Relaxed surfaces of Mg8GeHg3S12 (P1)

Miller indices refer to the conventional cell with roughly a = 7.0 Å, b = 7.0 Å, c = 12.8 Å, alpha = 100.5°, beta = 100.5°, gamma = 109.6°. A slab's termination, or an adsorbate's site, needn't be the most stable one. Unless it was free, the lattice is the bulk crystal's, which may come from another functional.

A (001) slab (1 Ge, 3 Hg, 8 Mg and 12 S atoms), relaxed in r2SCAN with the first 8 atoms held:
24
Lattice="6.9828 0 0 2.4118 6.6767 0 0 0 24.5486" pbc="T T F"
S 1.029 0.857 11.181
S 5.815 4.068 11.234
Hg 5.846 6.63 11.211
Mg 8.134 3.305 11.27
Mg 9.377 6.65 13.208
S 4.643 0.722 13.344
S 2.209 4.204 13.293
Hg 4.601 3.284 13.369
S 1.07 0.659 7.098
S 5.662 4.174 7.146
Mg 5.634 6.494 7.587
Hg 7.758 3.014 7.662
S 4.677 0.892 9.142
Mg 9.348 6.624 9.137
Mg 4.621 3.35 9.182
S 2.337 4.187 9.328
S 1.13 0.832 15.26
Mg 8.142 3.344 15.341
S 5.866 4.204 15.415
Mg 5.875 6.643 15.359
Mg 4.394 3.134 16.965
S 4.782 0.777 17.241
S 2.333 4.333 17.232
Ge 0.096 0.067 17.448

A (001) slab (1 Ge, 3 Hg, 8 Mg and 12 S atoms), relaxed in r2SCAN with the first 8 atoms held:
24
Lattice="6.9828 0 0 2.4118 6.6767 0 0 0 24.7082" pbc="T T F"
S 4.63 0.85 11.193
Mg 4.61 3.29 11.345
Mg 9.326 6.648 11.266
S 2.338 4.19 11.39
S 1.029 0.857 13.262
S 5.815 4.068 13.315
Hg 5.846 6.63 13.292
Mg 8.134 3.305 13.351
Ge 4.833 3.384 7.086
S 2.536 4.103 7.196
S 4.618 0.98 7.318
Mg 9.093 6.456 7.611
Mg 3.416 0.028 9.217
Hg 8.155 3.377 9.199
S 1.106 0.772 9.274
S 5.693 4.19 9.28
Mg 9.372 6.661 15.341
S 4.649 0.779 15.408
S 2.25 4.198 15.353
Hg 4.686 3.357 15.579
Mg 7.852 3.118 17.002
Mg 5.581 6.447 17.002
S 1.073 0.79 17.344
S 5.829 4.178 17.664

A (-314) slab (6 Ge, 18 Hg, 48 Mg and 72 S atoms), relaxed in r2SCAN with the first 48 atoms held:
144
Lattice="17.2537 0 0 6.06 16.2138 0 0 0 24.8391" pbc="T T F"
S 16.156 14.229 11.245
Mg 0.029 0.05 11.345
S 15.896 2.059 11.257
Mg 17.338 4.048 11.332
Hg 17.45 8.156 11.322
S 15.918 10.211 11.313
S 21.854 14.328 11.276
S 4.439 1.998 11.361
Mg 5.822 4.017 11.36
Mg 11.582 4.069 11.365
S 4.26 5.889 11.363
S 10.214 6.096 11.439
S 15.954 6.057 11.409
Ge 5.966 7.968 11.402
Mg 11.626 8.101 11.364
S 4.528 10.036 11.38
S 10.163 10.064 11.356
Hg 11.706 12.127 11.373
Mg 17.447 12.137 11.371
Hg 6.021 12.186 11.354
S 10.211 14.217 11.358
Mg 11.754 16.115 11.358
Mg 17.601 16.212 11.398
S 10.227 2.054 11.552
S 7.347 4.1 13.287
S 13.045 4.199 13.319
S 13.147 8.144 13.299
S 7.108 0.083 13.356
Hg 2.897 1.999 13.415
Mg 8.638 2.009 13.413
Hg 14.465 2.057 13.396
S 18.655 4.088 13.4
Mg 2.944 5.986 13.401
Mg 8.792 6.083 13.44
Mg 14.534 6.135 13.388
S 18.944 8.083 13.404
Mg 14.589 10.133 13.374
Mg 20.327 10.102 13.403
Mg 8.833 10.154 13.408
S 18.765 11.974 13.405
Ge 20.47 14.053 13.445
Mg 8.877 14.186 13.406
Hg 14.701 14.241 13.365
S 7.414 16.149 13.398
S 19.032 16.121 13.423
S 13.205 12.143 13.451
S 7.464 12.182 13.482
S 7.477 8.14 13.594
S 4.454 2.035 7.053
S 10.198 6.009 7.077
S 15.968 6.179 7.103
S 10.044 14.261 7.131
S 15.664 2.17 7.216
S 4.321 6.084 7.249
S 10.108 9.979 7.187
Ge 17.703 12.064 7.169
S 21.649 14.089 7.225
S 4.411 10.184 7.283
S 16.063 13.832 7.334
S 16.138 10.273 7.391
Mg 5.503 4.083 7.637
Mg 5.475 8.108 7.63
Hg 11.152 12.156 7.643
Mg 11.428 16.125 7.611
Mg 16.979 4.093 7.659
Mg 11.351 8.016 7.653
Mg 17.172 8.149 7.691
Mg 5.662 12.141 7.695
Hg 22.753 16.212 7.733
S 9.65 1.961 7.755
Mg 11.034 3.946 7.873
Hg 16.965 16.005 7.96
Hg 3.04 2.021 9.14
Hg 14.57 6.064 9.203
Hg 8.845 6.215 9.207
S 7.3 8.258 9.195
S 7.498 12.186 9.243
Mg 14.384 2.05 9.28
S 12.928 4.01 9.331
S 18.716 4.095 9.305
S 7.211 4.197 9.32
Mg 2.979 6.022 9.273
S 18.982 8.13 9.261
S 13.052 8.157 9.336
Mg 8.845 10.143 9.256
Mg 14.575 10.111 9.263
Mg 20.354 10.171 9.31
S 13.143 12.044 9.264
Mg 14.617 13.956 9.316
Mg 8.869 14.222 9.27
Mg 20.349 14.16 9.276
S 13.08 15.829 9.281
S 1.433 0.014 9.355
S 12.988 0.024 9.419
S 18.893 12.159 9.399
Ge 8.323 1.934 9.756
S 10.376 14.214 15.324
S 4.468 2.076 15.446
S 15.905 6.035 15.411
S 10.284 6.058 15.439
S 4.452 6.241 15.375
S 15.961 10.144 15.424
S 4.548 10.172 15.351
S 10.205 10.242 15.422
Mg 11.797 16.199 15.438
S 9.83 1.745 15.495
S 15.953 2.025 15.507
Ge 11.581 3.92 15.468
Mg 17.346 4.051 15.493
Hg 6.023 4.181 15.522
Mg 5.983 8.21 15.53
Hg 11.809 8.245 15.535
Mg 6.067 12.075 15.518
Mg 17.452 12.095 15.497
Mg 11.728 12.191 15.463
S 16.167 14.152 15.465
Mg 6.145 16.207 15.541
Mg 17.535 16.176 15.504
Hg 17.514 8.071 15.572
S 22.068 14.173 15.714
Mg 14.099 2.045 17.036
Mg 2.739 6.067 17.048
Hg 14.152 14.231 17.02
Mg 8.164 1.992 17.149
Mg 2.702 2.058 17.051
Mg 14.176 6.127 17.064
Mg 8.54 6.159 17.113
Mg 14.241 10.145 17.098
Hg 19.906 10.146 17.074
Hg 8.442 14.077 17.099
Mg 20.123 14.229 17.102
S 12.915 0.054 17.447
S 1.532 4.077 17.441
S 7.505 8.284 17.443
S 1.471 0.088 17.544
S 13.006 4.119 17.495
S 7.512 11.847 17.483
S 13.002 12.105 17.529
S 18.808 12.285 17.511
S 6.866 0.061 17.599
S 7.336 4.177 17.677
S 18.831 8.035 17.74
S 13.114 8.138 17.69
Ge 9.107 10.066 17.655

A (-132) slab (6 Ge, 18 Hg, 48 Mg and 72 S atoms), relaxed in r2SCAN with the first 48 atoms held:
144
Lattice="17.2437 0 0 -5.7723 16.4218 0 0 0 24.6023" pbc="T T F"
S 7.257 2.024 11.233
Ge 11.603 8.201 11.196
S 1.434 10.307 11.212
S 7.065 10.252 11.224
S 1.296 14.377 11.203
Mg 5.768 0.04 11.278
Mg 17.19 0.033 11.285
S 1.473 1.943 11.317
Hg 0.019 4.07 11.297
Hg 5.711 4.137 11.271
Mg 11.506 4.067 11.308
S 13.054 5.939 11.31
S 1.47 6.182 11.284
S 7.213 6.224 11.312
Hg -0.082 8.241 11.265
Mg 5.735 8.183 11.308
S 13.025 10.455 11.31
Mg 0 12.288 11.274
Mg 5.706 12.299 11.266
Mg 11.463 12.323 11.297
S -4.499 14.403 11.307
Mg 5.785 16.326 11.277
S 12.835 1.997 11.368
S 7.135 14.289 11.389
S 10.096 0.047 13.23
S 9.958 4.117 13.221
Ge -2.751 14.363 13.213
S 9.955 16.414 13.242
S 4.444 0.196 13.328
Mg 8.662 2.029 13.291
Mg 14.368 2.039 13.284
Mg 2.881 2.063 13.314
S 4.163 4.144 13.325
Mg 14.447 6.066 13.295
Mg 2.836 6.195 13.303
Mg 8.658 6.202 13.296
S 4.363 8.105 13.334
S 10.147 8.187 13.251
Mg -2.848 10.229 13.326
Hg 2.909 10.233 13.314
Hg 8.601 10.299 13.289
S -1.3 12.101 13.328
S 4.36 12.344 13.302
S 10.102 12.386 13.33
Mg 8.625 14.345 13.326
Hg 2.808 14.403 13.282
S 15.797 4.029 13.407
S -1.519 8.159 13.386
Ge -0.198 12.269 7.046
S -4.419 14.388 7.048
S 7.323 14.399 6.964
S 12.709 2.031 7.078
S 7.309 10.24 7.097
S 1.475 2.068 7.24
S 7.245 5.959 7.217
S 13.044 6.088 7.164
S 13.008 10.397 7.196
S 1.388 6.241 7.257
S 1.272 10.391 7.332
S 1.314 14.126 7.306
S 7.202 1.902 7.369
Mg 0.324 0.035 7.616
Mg 0.371 4.13 7.638
Mg 11.759 4.149 7.633
Hg 6.136 12.35 7.637
Mg 11.736 12.354 7.629
Mg 6.042 16.308 7.606
Mg 6.058 3.978 7.75
Hg 6.194 8.136 7.696
Hg 11.962 8.229 7.675
Mg 0.217 8.266 7.67
Mg 0.283 16.238 7.717
Hg 14.194 2.082 9.12
Hg -2.998 14.296 9.138
Ge 8.808 1.949 9.228
Mg 2.836 2.016 9.241
S 4.159 4.096 9.201
S 15.774 4.125 9.188
Mg 14.35 6.114 9.228
Mg 2.829 6.19 9.199
Mg 8.585 6.195 9.235
S -1.639 8.231 9.207
Mg 2.838 10.229 9.188
Mg 8.544 10.28 9.217
Mg -2.898 10.352 9.231
S -1.376 12.289 9.248
Mg 2.791 14.14 9.238
Hg 8.532 14.372 9.21
S 4.284 0.025 9.317
S 15.813 0.049 9.262
S 10.09 4.309 9.324
S 4.227 8.194 9.347
S 9.89 8.255 9.251
S 4.253 12.198 9.313
S 10.025 12.237 9.308
S 4.38 15.99 9.282
Ge 6.104 4.081 14.999
S 12.886 6.253 15.23
S 1.493 2.058 15.334
S 12.978 2.09 15.323
S 1.391 6.104 15.277
S 7.315 6.419 15.34
Mg 11.52 8.325 15.332
S 12.949 10.279 15.275
Mg 11.495 12.221 15.348
S -4.305 14.275 15.256
S 7.206 14.311 15.32
S 7.407 1.769 15.382
Mg 0.047 4.036 15.396
Hg 11.377 4.164 15.424
Mg 0 8.139 15.375
Mg 5.829 8.331 15.358
S 1.383 10.172 15.424
S 7.232 10.342 15.428
Mg 0.041 12.233 15.389
Mg 5.763 12.329 15.367
S 1.376 14.292 15.413
Mg 0.057 16.354 15.386
Hg 11.388 16.382 15.428
Hg 11.448 0.001 15.46
Hg 3.494 6.201 16.719
Mg 3.416 2.038 16.769
Hg 14.795 6.014 16.854
Hg -2.326 10.226 16.949
Mg 3.236 10.277 16.943
Mg -2.539 14.384 16.903
Mg 3.244 14.382 16.944
Mg 9.096 2.026 17.047
Mg 14.715 1.957 16.973
S 4.764 4.041 16.992
Mg 9.021 6.313 17.01
Mg 8.934 14.247 16.982
S 10.068 8.451 17.276
S 10.029 12.143 17.289
S 4.353 12.325 17.331
S -1.379 16.401 17.343
S -1.281 3.931 17.436
S 4.508 8.308 17.408
S -1.316 12.412 17.412
S 9.998 4.188 17.542
S -1.252 8.105 17.482
S 10.002 16.31 17.539
Ge 8.547 10.281 17.576
S 4.374 16.382 17.617
